Relaxed structures from a DFT study of these cases:
- C on Si's site with added H near the interface of HfO2/SiO2 on Si0.75Ge0.25(001) strained to Si
- C on Si's site near the interface of HfO2/SiO2 on Si0.75Ge0.25(001) strained to Si

They can include metastable forms and reference structures, such as a clean host or a free molecule. Learned potentials proposed many of the starting structures, and made any amorphous part.

A periodic cell (Ge22H5Hf33O130Si100, charge -1), relaxed in r2SCAN:
290
Lattice="10.8885 0 0 0 10.8885 0 1.0626 -0.3853 38.1647" pbc="T T T"
O 2.84 2.754 0.039
O 8.299 8.131 0.086
Si 4.045 3.849 0.227
Si 9.467 9.264 0.201
Si 1.586 1.749 0.321
Si 1.989 7.029 0.298
Si 4.061 9.35 0.252
Si 7.18 6.99 0.387
Si 7.509 1.793 0.488
Si 9.147 3.558 0.477
Ge 2.805 0.018 1.48
Si 0.233 8.13 1.487
Si 8.515 0.044 1.644
Si 5.675 2.75 1.597
Si 3.058 5.484 1.644
Ge 5.585 8.189 1.641
Ge 8.261 5.376 1.685
Ge 0.075 2.763 1.77
Si 4.296 1.302 2.867
Si 9.764 6.768 2.908
Ge 1.563 4.2 3.032
Si 1.511 9.522 2.952
Ge 7.024 9.611 2.987
Si 6.899 4.089 3.121
Si 4.323 6.803 3.105
Si 9.766 1.299 3.18
Ge 2.973 2.666 4.305
Ge 8.409 8.143 4.34
Si 5.607 0.04 4.369
Si 8.338 2.729 4.431
Si 0.165 5.529 4.406
Si 2.906 8.214 4.358
Si 0.265 -0.043 4.472
Si 5.642 5.47 4.509
Si 4.275 4.047 5.738
Si 1.511 6.903 5.703
Si 1.597 1.377 5.803
Si 6.969 1.377 5.758
Si 9.743 4.103 5.782
Si 7.038 6.824 5.825
Si 4.284 9.546 5.773
Si 9.743 9.518 5.775
Ge 2.213 4.822 6.505
Ge 8.342 -0.007 7.127
Si 2.971 0.049 7.164
Si 0.214 2.737 7.167
Ge 5.627 2.738 7.16
Si 8.413 5.475 7.169
Si 5.668 8.201 7.167
Ge 11.082 8.171 7.185
H 3.525 5.978 7.919
Si 9.73 1.352 8.514
Si 4.301 1.382 8.591
Si 1.512 4.069 8.616
Ge 7.016 4.135 8.562
Si 9.735 6.804 8.601
Si 7.013 9.538 8.563
Ge 1.59 9.579 8.559
Si 4.416 6.895 8.679
Si 5.704 0.043 9.939
Si 11.046 0.014 9.917
Si 2.974 2.813 9.929
Si 8.382 8.197 9.949
Ge 8.378 2.699 9.953
Si 5.7 5.484 10.014
Si 11.113 5.466 9.973
Ge 2.977 8.218 10.007
Si 1.572 1.408 11.143
Si 9.716 4.124 11.295
Si 7.04 6.847 11.336
Si 4.39 9.598 11.322
Si 7.015 1.358 11.408
Si 4.337 4.125 11.384
Si 1.577 6.822 11.35
Si 9.719 9.553 11.365
Ge 2.971 0.132 12.542
Ge 11.073 2.671 12.555
Si 2.993 5.542 12.72
Ge 8.373 5.484 12.733
Si 11.113 8.192 12.71
Si 8.353 -0.012 12.809
Si 5.683 2.741 12.79
Ge 5.701 8.207 12.768
Ge 1.578 4.079 13.901
Si 1.663 9.608 13.903
Si 4.306 1.348 14.111
Si 9.786 1.331 14.08
Si 9.777 6.857 14.122
Si 7.008 4.112 14.188
Si 4.253 6.92 14.202
Ge 7.052 9.538 14.369
Si 0.561 0.19 15.32
Si 2.651 2.511 15.252
Si 8.735 2.979 15.342
Si 10.947 5.213 15.266
Si 3.274 8.776 15.374
Si 5.069 10.426 15.427
Si 5.857 5.769 15.463
Si 8.263 7.843 15.644
O 1.579 1.39 15.785
O 9.846 4.101 15.846
O 7.073 6.763 15.929
H 0.835 5.804 16.378
O 3.075 3.318 16.603
O 8.191 2.203 16.683
O 11.197 10.255 16.732
H 5.303 -0.039 16.84
O 5.125 5.412 16.885
O 2.485 8.649 16.852
O 8.904 8.09 17.15
Si 1.283 9.365 17.693
Si 2.603 3.386 18.141
O 6.481 3.553 18.084
Si 7.868 2.721 18.175
O 10.039 5.914 18.184
O 1.076 3.973 18.269
Si 5.318 4.659 18.286
Si 9.794 7.506 18.375
O 11.227 8.256 18.409
O 9.23 3.471 18.69
O 2.698 1.909 18.771
O 3.834 4.227 18.819
Si 10.508 4.493 18.823
O 1.967 10.264 18.859
O 7.462 1.5 19.134
O 5.949 5.588 19.462
Si 2.07 0.758 19.693
O 9.008 7.738 19.811
O 0.568 1.281 20.06
O 6.67 10.071 20.151
Si 7.535 0.548 20.419
O 10.731 4.743 20.4
O 9.129 0.253 20.621
O 2.926 0.569 21.05
Si 6.382 5.189 20.971
Si 10.394 1.033 21.224
O 7.825 4.534 21.255
Si 9.193 7.989 21.401
Hf 5.997 8.796 21.472
O 5.279 4.156 21.601
O 6.376 6.659 21.683
O 7.071 1.213 21.811
O 3.244 5.755 21.827
O 10.355 8.957 21.774
Hf 9.714 4.462 21.994
O 10.03 2.415 22.072
O 4.145 8.228 22.051
O 7.849 8.567 22.227
O 2.844 3.139 22.332
O 9.321 6.579 22.258
O 1.544 7.696 22.316
Si 3.881 4.362 22.353
O 11.054 0.282 22.504
Si 3.007 7.182 22.534
O 5.392 10.271 22.739
Hf 3.141 1.03 22.955
O 11.287 4.812 23.315
Hf 0.691 9.233 23.296
Hf 7.576 6.63 23.5
O 2.584 9.95 23.459
Hf 6.574 0.846 23.696
O 4.898 1.954 23.746
O 1.587 1.811 23.905
O 3.833 4.596 24.012
O 6.463 5.001 23.982
Hf 10.43 1.536 24.124
O 8.853 4.86 24.121
O 8.403 1.976 24.17
O 3.34 7.202 24.21
O 5.874 7.609 24.211
Hf 1.84 3.825 24.339
Hf 4.436 9.187 24.288
O 11.457 7.824 24.827
Hf 10.422 6.029 24.898
O 10.626 10.595 24.896
O 8.723 7.449 24.954
Hf 5.033 5.916 25.146
O 6.216 10.142 25.053
O 3.712 0.333 25.221
Hf 7.496 3.6 25.174
O 10.992 3.069 25.422
O 1.373 5.475 25.633
O 6.574 1.665 25.708
Hf 4.536 2.191 25.885
O 2.712 3.005 26.063
O 5.581 4.004 26.091
Hf 2.151 7.311 26.173
O 3.71 8.767 26.192
O 6.693 6.263 26.485
O 3.753 6.016 26.668
O 8.593 9.762 26.686
O 9.782 5.988 26.772
Hf 6.809 -0.252 26.919
Hf 8.289 7.579 26.949
O 1.447 0.766 27.004
O 1.274 9.112 27.03
Hf 10.512 10.41 26.952
O 7.989 3.75 27.065
Hf 3.012 10.466 27.067
O 9.914 1.443 27.19
Hf 0.931 2.705 27.321
O 4.686 0.879 27.512
O 6.479 8.809 27.714
Hf 6.502 4.906 28.053
O 1.944 6.9 28.232
O 9.964 7.939 28.18
O 7.259 1.124 28.351
O 10.382 3.905 28.358
Hf 8.869 2.486 28.538
O 2.231 3.783 28.476
O 4.896 3.66 28.609
Hf 3.372 5.46 28.654
O 8.014 6.165 28.708
Hf 9.946 5.844 28.914
O 5.216 6.378 29.006
O 2.762 9.717 29.028
O 10.61 10.326 29.031
Hf 0.825 8.502 29.139
Hf 5.589 1.871 29.366
O 0.913 1.858 29.497
Hf 5.747 8.321 29.547
O 7.29 3.46 29.558
O 5.402 10.482 29.821
O 3.715 1.501 30.044
O 11.064 6.923 30.266
O 9.271 1.875 30.428
Hf 2.343 2.96 30.359
O 2.894 5.099 30.535
O 7.368 8.196 30.514
Hf 10.889 0.48 30.744
Hf 3.599 10.358 30.683
O 9.525 4.663 30.883
O 4.386 8.464 31.042
O 0.902 9.351 31.043
O 5.834 2.498 31.39
Hf 7.916 3.237 31.554
O 1.933 0.847 31.749
O 1.034 3.677 31.804
Si 10.557 4.496 32.108
Si 7.694 8.392 32.085
O 3.483 3.366 32.224
O 7.045 4.925 32.197
O 9.155 7.828 32.343
Hf 11.148 7.861 32.306
O 9.863 0.083 32.425
O 2.374 7.202 32.411
O 7.448 9.94 32.453
Hf 2.496 5.173 32.617
Si 4.816 2.589 32.669
O 7.786 1.69 32.767
O 11.216 5.804 32.774
O 6.477 7.581 32.894
O 3.189 9.825 32.854
O 4.247 1.097 33.016
Si 8.389 0.233 33.073
Si 2.73 0.466 33.144
O 4.7 5.932 33.08
Hf 4.03 7.939 33.126
O 9.721 3.585 33.198
Si 6.351 5.926 33.225
O 5.429 3.306 33.995
O 11.174 8.725 34.081
O 1.901 0.776 34.453
O 2.419 5.173 34.569
O 7.168 5.821 34.627
O 8.239 0.049 34.69
Si 9.95 3.427 34.87
O 3.391 7.578 34.969
O 11.485 2.882 35.175
O 3.467 2.534 35.449
O 8.76 2.489 35.389
O 9.606 4.906 35.406
O 9.235 7.462 35.357
Si 5.096 2.785 35.531
Si 10.73 8.133 35.514
O 6.171 1.546 35.649
Si 1.932 1.962 35.576
Si 8.46 6.058 35.601
Si 2.408 6.418 35.604
Si 7.784 1.22 35.712
O 11.789 6.957 35.845
O 5.435 3.78 36.772
O 10.797 9.202 36.757
O 1.83 1.278 37.032
O 2.796 5.829 37.063
O 7.822 6.005 37.084
O 8.119 0.752 37.204
H 5.785 9.524 37.205
H 10.701 3.587 37.313
O 4.045 7.834 37.932

A periodic cell (Ge22H5Hf33O130Si100, charge -1), relaxed in r2SCAN:
290
Lattice="10.8885 0 0 0 10.8885 0 1.0626 -0.3853 38.1647" pbc="T T T"
O 2.848 2.792 0.032
O 8.332 8.136 0.089
Si 4.054 3.89 0.21
Si 9.482 9.286 0.197
Si 1.616 1.762 0.325
Si 2.039 7.087 0.284
Si 4.111 9.403 0.277
Si 7.227 6.988 0.406
Si 7.511 1.807 0.488
Si 9.16 3.566 0.48
Ge 2.857 0.075 1.529
Si 0.285 8.167 1.456
Si 8.509 0.052 1.641
Si 5.692 2.818 1.571
Si 3.075 5.52 1.643
Ge 5.617 8.194 1.635
Ge 8.346 5.399 1.722
Ge 0.084 2.755 1.768
Si 4.33 1.421 2.905
Si 9.885 6.8 2.907
Si 1.529 9.546 2.949
Ge 1.568 4.216 3.006
Ge 7.034 9.613 2.999
Si 6.93 4.114 3.114
Si 4.346 6.823 3.108
Si 9.767 1.299 3.177
Ge 2.954 2.741 4.35
Ge 8.466 8.14 4.306
Si 5.614 0.065 4.366
Si 8.34 2.727 4.427
Si 0.214 5.521 4.431
Si 2.899 8.215 4.352
Si 0.265 -0.04 4.47
Si 5.666 5.484 4.504
Si 4.234 9.613 5.709
Si 1.59 1.38 5.806
Si 6.986 1.365 5.762
Si 4.277 4.117 5.785
Si 9.73 4.111 5.783
Si 7.103 6.823 5.765
Si 1.577 6.867 5.76
Si 9.738 9.527 5.775
Si 6.227 8.803 6.543
Ge 5.616 2.717 7.144
Si 2.941 0.041 7.171
Ge 8.407 0.052 7.157
Si 0.23 2.765 7.154
Ge 2.913 5.484 7.159
Si 8.395 5.47 7.176
Ge 11.065 8.15 7.169
H 5.159 7.591 7.975
Si 9.787 1.414 8.547
Si 1.552 4.115 8.549
Si 4.288 1.364 8.584
Ge 6.988 4.116 8.555
Si 9.714 6.799 8.602
Ge 1.561 9.557 8.555
Si 7.058 9.588 8.566
Si 4.212 6.698 8.729
Si 5.684 0.013 9.935
Si 11.039 0 9.927
Si 2.942 2.779 9.907
Si 8.337 8.178 9.946
Ge 8.358 2.699 9.959
Si 5.62 5.393 10.028
Si 11.086 5.446 9.954
Ge 2.905 8.168 10.023
Si 1.556 1.38 11.152
Si 9.693 4.111 11.296
Si 6.973 6.818 11.304
Si 4.367 9.553 11.301
Si 6.99 1.331 11.403
Si 4.293 4.056 11.412
Si 1.517 6.796 11.374
Si 9.677 9.533 11.359
Ge 2.961 0.099 12.537
Ge 11.047 2.648 12.554
Si 2.958 5.513 12.723
Ge 8.329 5.47 12.712
Si 11.064 8.177 12.72
Si 8.322 -0.035 12.808
Si 5.655 2.695 12.807
Ge 5.669 8.176 12.765
Ge 1.548 4.053 13.909
Si 1.635 9.585 13.899
Si 4.286 1.304 14.126
Si 9.757 1.307 14.079
Si 9.725 6.837 14.117
Si 6.979 4.092 14.18
Si 4.22 6.89 14.202
Ge 7.021 9.511 14.366
Si 0.535 0.167 15.319
Si 2.628 2.483 15.253
Si 8.705 2.96 15.336
Si 10.908 5.196 15.258
Si 3.243 8.744 15.373
Si 5.041 10.382 15.438
Si 5.827 5.744 15.462
Si 8.228 7.819 15.647
O 1.552 1.366 15.787
O 9.811 4.085 15.842
O 7.034 6.744 15.938
H 0.791 5.801 16.366
O 3.058 3.291 16.601
O 8.161 2.186 16.678
O 11.171 10.232 16.731
H 5.28 -0.09 16.852
O 5.099 5.379 16.884
O 2.454 8.621 16.85
O 8.875 8.067 17.151
Si 1.257 9.343 17.692
Si 2.584 3.365 18.138
O 6.461 3.532 18.096
Si 7.849 2.701 18.174
O 10.014 5.894 18.186
O 1.058 3.955 18.26
Si 5.298 4.637 18.29
Si 9.769 7.486 18.375
O 11.2 8.237 18.409
O 9.214 3.448 18.685
O 2.678 1.887 18.768
O 3.813 4.205 18.822
Si 10.491 4.472 18.819
O 1.945 10.243 18.857
O 7.451 1.475 19.129
O 5.929 5.573 19.461
Si 2.052 0.737 19.691
O 8.987 7.722 19.813
O 11.439 1.262 20.059
O 6.657 10.055 20.153
Si 7.522 0.531 20.419
O 10.719 4.721 20.395
O 9.114 0.236 20.625
O 2.91 0.551 21.048
Si 6.373 5.176 20.967
Si 10.38 1.018 21.226
O 7.818 4.521 21.248
Si 9.184 7.976 21.401
Hf 5.988 8.781 21.476
O 5.272 4.142 21.602
O 6.37 6.645 21.681
O 7.058 1.202 21.808
O 3.238 5.742 21.828
O 10.35 8.941 21.767
Hf 9.705 4.448 21.992
O 4.135 8.215 22.05
O 10.019 2.401 22.072
O 7.842 8.554 22.23
O 2.838 3.126 22.331
O 9.314 6.566 22.257
O 1.536 7.682 22.318
Si 3.875 4.349 22.353
O 11.04 0.268 22.506
Si 3 7.169 22.535
O 5.382 10.26 22.74
Hf 3.134 1.017 22.951
O 11.279 4.798 23.312
Hf 0.682 9.221 23.295
Hf 7.569 6.619 23.5
O 2.575 9.937 23.459
Hf 6.566 0.834 23.695
O 4.891 1.942 23.744
O 1.58 1.798 23.902
O 3.827 4.584 24.012
O 6.456 4.99 23.981
Hf 10.424 1.524 24.125
O 8.847 4.849 24.121
O 8.397 1.964 24.17
O 3.334 7.19 24.21
O 5.867 7.599 24.207
Hf 1.833 3.813 24.337
Hf 4.428 9.177 24.289
O 11.45 7.814 24.827
Hf 10.418 6.019 24.896
O 10.622 10.584 24.898
O 8.718 7.44 24.952
Hf 5.027 5.905 25.145
O 6.21 10.131 25.053
O 3.707 0.321 25.219
Hf 7.49 3.59 25.173
O 10.988 3.058 25.422
O 1.368 5.465 25.63
O 6.568 1.655 25.707
Hf 4.53 2.182 25.881
O 2.707 2.995 26.062
O 5.576 3.995 26.091
Hf 2.146 7.301 26.173
O 3.705 8.757 26.193
O 6.69 6.255 26.481
O 3.748 6.007 26.668
O 8.589 9.756 26.685
O 9.78 5.982 26.77
Hf 6.804 -0.258 26.918
Hf 8.287 7.572 26.945
O 1.444 0.758 27.005
O 1.271 9.104 27.03
Hf 10.509 10.402 26.954
O 7.987 3.743 27.063
Hf 3.008 10.457 27.066
O 9.913 1.436 27.191
Hf 0.93 2.698 27.322
O 4.682 0.872 27.51
O 6.48 8.8 27.712
Hf 6.501 4.9 28.051
O 1.94 6.892 28.232
O 9.963 7.935 28.177
O 7.257 1.12 28.349
O 10.381 3.9 28.357
Hf 8.868 2.481 28.537
O 2.231 3.778 28.477
O 4.896 3.655 28.611
Hf 3.371 5.456 28.655
O 8.013 6.161 28.705
Hf 9.945 5.839 28.912
O 5.217 6.373 29.005
O 2.76 9.711 29.027
O 10.609 10.321 29.034
Hf 0.824 8.497 29.14
Hf 5.59 1.868 29.364
O 0.915 1.853 29.498
Hf 5.754 8.313 29.546
O 7.292 3.459 29.558
O 5.405 10.475 29.817
O 3.718 1.495 30.045
O 11.062 6.92 30.266
O 9.273 1.871 30.428
Hf 2.346 2.955 30.359
O 2.897 5.095 30.537
O 7.372 8.189 30.518
Hf 10.891 0.477 30.746
Hf 3.602 10.353 30.68
O 9.529 4.659 30.882
O 4.39 8.457 31.036
O 0.903 9.347 31.044
O 5.837 2.499 31.386
Hf 7.919 3.235 31.554
O 1.936 0.844 31.752
O 1.039 3.673 31.803
Si 10.562 4.491 32.106
Si 7.701 8.388 32.089
O 3.486 3.363 32.226
O 7.06 4.923 32.215
O 9.162 7.826 32.348
Hf 11.155 7.855 32.307
O 9.866 0.084 32.43
O 2.383 7.196 32.407
O 7.453 9.937 32.455
Hf 2.5 5.169 32.622
Si 4.821 2.587 32.667
O 7.786 1.688 32.766
O 11.222 5.799 32.774
O 3.198 9.823 32.845
O 6.486 7.578 32.902
O 4.254 1.095 33.016
Si 8.391 0.233 33.075
Si 2.738 0.462 33.143
O 4.712 5.929 33.09
Hf 4.042 7.936 33.117
O 9.731 3.576 33.196
Si 6.363 5.924 33.242
O 5.437 3.307 33.989
O 11.184 8.717 34.081
O 1.915 0.767 34.457
O 2.426 5.187 34.574
O 7.178 5.826 34.648
O 8.237 0.052 34.692
Si 9.964 3.422 34.867
O 3.398 7.6 34.959
O 11.496 2.873 35.177
O 3.475 2.539 35.442
O 8.768 2.492 35.387
O 9.628 4.905 35.397
O 9.248 7.46 35.371
Si 5.102 2.798 35.527
Si 10.742 8.136 35.52
Si 1.946 1.956 35.579
Si 8.48 6.052 35.614
Si 2.426 6.438 35.603
Si 7.789 1.227 35.713
O 6.178 1.561 35.658
O 11.805 6.967 35.863
O 5.434 3.812 36.753
O 10.806 9.219 36.751
O 1.857 1.275 37.037
O 2.852 5.871 37.059
O 7.871 5.979 37.11
O 8.13 0.76 37.204
H 5.835 9.599 37.241
H 10.714 3.603 37.317
O 4.09 7.9 37.927

A periodic cell (Ge22H5Hf33O130Si100, net moment 1 μB), relaxed in r2SCAN:
290
Lattice="10.8885 0 0 0 10.8885 0 1.0626 -0.3853 38.1647" pbc="T T T"
O 2.861 2.795 0.065
O 8.335 8.161 0.118
Si 4.063 3.9 0.203
Si 9.498 9.299 0.185
Si 1.616 1.775 0.32
Si 2.034 7.09 0.276
Si 4.105 9.416 0.266
Si 7.231 7.004 0.395
Si 7.525 1.831 0.474
Si 9.17 3.596 0.475
Ge 2.855 0.084 1.525
Si 0.283 8.173 1.468
Si 8.539 0.081 1.621
Si 5.703 2.828 1.575
Si 3.086 5.533 1.631
Ge 5.616 8.207 1.623
Ge 8.336 5.416 1.723
Ge 0.091 2.779 1.761
Si 4.321 1.433 2.896
Si 9.866 6.814 2.923
Ge 1.578 4.236 2.996
Si 1.545 9.549 2.955
Ge 7.048 9.644 2.954
Si 6.937 4.124 3.122
Si 4.356 6.832 3.097
Si 9.786 1.318 3.169
Si 5.642 0.112 4.322
Ge 8.471 8.191 4.295
Si 8.362 2.742 4.419
Ge 2.957 2.761 4.351
Si 0.225 5.534 4.432
Si 2.932 8.221 4.357
Si 0.283 -0.023 4.46
Si 5.667 5.502 4.506
Si 6.995 1.396 5.75
Si 7.122 6.857 5.746
Si 4.3 9.638 5.686
Si 1.606 1.387 5.8
Si 4.285 4.126 5.787
Si 9.745 4.119 5.778
Si 1.588 6.88 5.759
Si 9.768 9.541 5.769
Si 5.873 8.43 6.91
Ge 8.386 0.033 7.131
Si 2.981 0.053 7.162
Si 0.201 2.729 7.156
Ge 5.621 2.727 7.151
Ge 2.858 5.433 7.155
Si 8.413 5.494 7.17
Ge 11.076 8.157 7.174
H 4.965 7.461 7.832
Si 9.747 1.377 8.541
Ge 7.003 4.133 8.543
Ge 1.583 9.571 8.541
Si 4.296 1.376 8.592
Si 1.518 4.077 8.562
Si 9.728 6.804 8.605
Si 7.049 9.58 8.567
Si 4.044 6.535 8.865
Si 5.679 0.023 9.938
Si 11.038 -0.008 9.921
Si 2.942 2.779 9.916
Si 8.349 8.172 9.947
Ge 8.35 2.697 9.958
Si 5.637 5.385 10.04
Si 11.084 5.442 9.962
Ge 2.892 8.186 10.044
Si 1.552 1.379 11.154
Si 9.691 4.106 11.3
Si 6.977 6.822 11.311
Si 4.374 9.554 11.311
Si 6.989 1.332 11.413
Si 4.298 4.053 11.418
Si 1.512 6.793 11.382
Si 9.681 9.53 11.366
Ge 2.954 0.092 12.539
Ge 11.046 2.646 12.56
Si 2.961 5.512 12.719
Ge 8.322 5.461 12.719
Si 11.051 8.166 12.731
Si 8.322 -0.038 12.811
Si 5.648 2.68 12.821
Ge 5.668 8.172 12.774
Ge 1.552 4.052 13.907
Si 1.631 9.576 13.898
Si 4.278 1.291 14.133
Si 9.756 1.301 14.08
Si 9.717 6.827 14.124
Si 6.974 4.082 14.188
Si 4.216 6.883 14.204
Ge 7.021 9.506 14.372
Si 0.531 0.158 15.32
Si 2.625 2.481 15.258
Si 8.703 2.95 15.342
Si 10.911 5.191 15.261
Si 3.236 8.735 15.377
Si 5.036 10.373 15.443
Si 5.818 5.736 15.47
Si 8.225 7.812 15.657
O 1.543 1.364 15.773
O 9.814 4.075 15.829
O 7.025 6.741 15.924
H 0.796 5.799 16.364
O 3.051 3.292 16.598
O 8.163 2.173 16.677
O 11.169 10.221 16.723
O 2.447 8.612 16.845
H 5.278 -0.097 16.854
O 5.086 5.381 16.885
O 8.873 8.061 17.15
Si 1.253 9.337 17.698
Si 2.579 3.361 18.143
O 6.46 3.532 18.063
Si 7.845 2.698 18.174
O 10.013 5.888 18.172
O 1.054 3.953 18.253
Si 5.296 4.632 18.292
Si 9.765 7.476 18.381
O 11.196 8.229 18.404
O 9.211 3.446 18.673
O 2.673 1.878 18.755
O 3.812 4.197 18.819
Si 10.487 4.47 18.822
O 1.945 10.241 18.849
O 7.434 1.479 19.129
O 5.936 5.563 19.456
Si 2.052 0.734 19.693
O 8.982 7.713 19.81
O 11.439 1.258 20.054
O 6.655 10.052 20.148
Si 7.518 0.528 20.418
O 10.716 4.723 20.392
O 9.114 0.239 20.606
O 2.913 0.548 21.043
Si 6.377 5.175 20.969
Si 10.376 1.016 21.22
O 7.821 4.517 21.241
Si 9.184 7.975 21.401
Hf 5.988 8.783 21.479
O 5.275 4.141 21.598
O 6.375 6.646 21.674
O 7.062 1.197 21.808
O 3.24 5.74 21.825
O 10.356 8.939 21.75
Hf 9.704 4.447 21.997
O 4.135 8.214 22.042
O 10.018 2.401 22.064
O 7.845 8.557 22.228
O 2.842 3.123 22.326
O 9.314 6.566 22.255
O 1.537 7.679 22.313
Si 3.878 4.347 22.352
O 11.031 0.265 22.501
Si 3.001 7.168 22.531
O 5.378 10.263 22.738
Hf 3.138 1.016 22.95
O 11.281 4.798 23.308
Hf 0.682 9.218 23.288
Hf 7.57 6.622 23.5
O 2.573 9.937 23.454
Hf 6.567 0.834 23.696
O 4.893 1.944 23.743
O 1.58 1.797 23.895
O 3.829 4.582 24.01
O 6.458 4.991 23.978
Hf 10.424 1.523 24.122
O 8.849 4.848 24.116
O 8.398 1.965 24.167
O 3.335 7.19 24.206
O 5.867 7.601 24.201
Hf 1.835 3.812 24.333
Hf 4.427 9.178 24.287
O 11.452 7.813 24.822
Hf 10.42 6.018 24.893
O 8.721 7.44 24.949
O 10.625 10.584 24.896
Hf 5.027 5.906 25.142
O 6.209 10.131 25.052
O 3.706 0.322 25.215
Hf 7.492 3.59 25.171
O 10.99 3.058 25.418
O 1.37 5.465 25.626
O 6.57 1.655 25.706
Hf 4.531 2.185 25.878
O 2.706 2.996 26.059
O 5.577 3.996 26.09
Hf 2.146 7.302 26.169
O 3.705 8.757 26.19
O 6.691 6.257 26.479
O 3.75 6.008 26.666
O 8.591 9.757 26.682
O 9.781 5.981 26.768
Hf 6.807 -0.259 26.916
Hf 8.288 7.574 26.942
Hf 10.51 10.404 26.949
O 1.445 0.76 27.007
O 1.271 9.106 27.026
O 7.987 3.743 27.062
Hf 3.009 10.46 27.06
O 9.914 1.438 27.189
Hf 0.931 2.701 27.315
O 4.681 0.876 27.509
O 6.484 8.8 27.712
Hf 6.501 4.903 28.049
O 1.935 6.889 28.229
O 9.965 7.935 28.175
O 7.258 1.12 28.348
O 10.381 3.9 28.357
Hf 8.868 2.482 28.532
O 2.233 3.778 28.476
O 4.896 3.656 28.613
Hf 3.371 5.458 28.65
O 8.015 6.16 28.704
Hf 9.948 5.842 28.906
O 5.217 6.375 29.004
O 2.762 9.707 29.021
O 10.61 10.321 29.033
Hf 0.826 8.499 29.133
Hf 5.59 1.868 29.358
O 0.918 1.854 29.503
Hf 5.759 8.314 29.544
O 7.292 3.458 29.557
O 5.402 10.47 29.813
O 3.722 1.494 30.052
O 11.06 6.926 30.269
O 9.271 1.87 30.428
Hf 2.35 2.956 30.355
O 2.897 5.1 30.537
O 7.378 8.197 30.52
Hf 10.892 0.479 30.741
Hf 3.598 10.349 30.673
O 9.531 4.657 30.886
O 4.394 8.456 31.04
O 0.915 9.351 31.041
O 5.844 2.494 31.388
Hf 7.922 3.234 31.546
O 1.941 0.846 31.757
O 1.047 3.676 31.805
Si 10.569 4.494 32.105
Si 7.705 8.396 32.089
O 3.494 3.368 32.225
O 7.069 4.922 32.221
Hf 11.159 7.857 32.292
O 9.873 0.085 32.433
O 2.387 7.2 32.41
O 9.166 7.835 32.358
O 7.455 9.944 32.463
Hf 2.505 5.172 32.612
Si 4.826 2.59 32.664
O 7.797 1.698 32.781
O 11.227 5.802 32.774
O 6.492 7.583 32.903
O 3.208 9.827 32.851
O 4.258 1.107 33.038
Si 8.399 0.238 33.074
Si 2.745 0.465 33.143
O 4.719 5.932 33.093
Hf 4.049 7.94 33.108
O 9.745 3.578 33.203
Si 6.369 5.929 33.238
O 5.441 3.314 33.99
O 11.201 8.716 34.079
O 1.923 0.773 34.463
O 2.43 5.185 34.575
O 7.184 5.834 34.65
O 8.25 0.058 34.698
Si 9.972 3.43 34.864
O 3.409 7.602 34.964
O 11.501 2.88 35.197
O 8.781 2.504 35.405
O 9.636 4.911 35.406
O 9.26 7.468 35.385
O 3.483 2.546 35.467
Si 5.109 2.802 35.519
Si 10.759 8.137 35.51
Si 1.952 1.963 35.575
Si 8.489 6.059 35.604
Si 2.435 6.44 35.592
Si 7.798 1.237 35.706
O 6.186 1.569 35.667
O 11.817 6.971 35.88
O 5.443 3.813 36.757
O 10.821 9.222 36.75
O 1.862 1.283 37.043
O 2.859 5.873 37.059
O 7.882 5.99 37.109
O 8.13 0.774 37.208
H 5.828 9.61 37.232
H 10.738 3.653 37.326
O 4.069 7.923 37.943
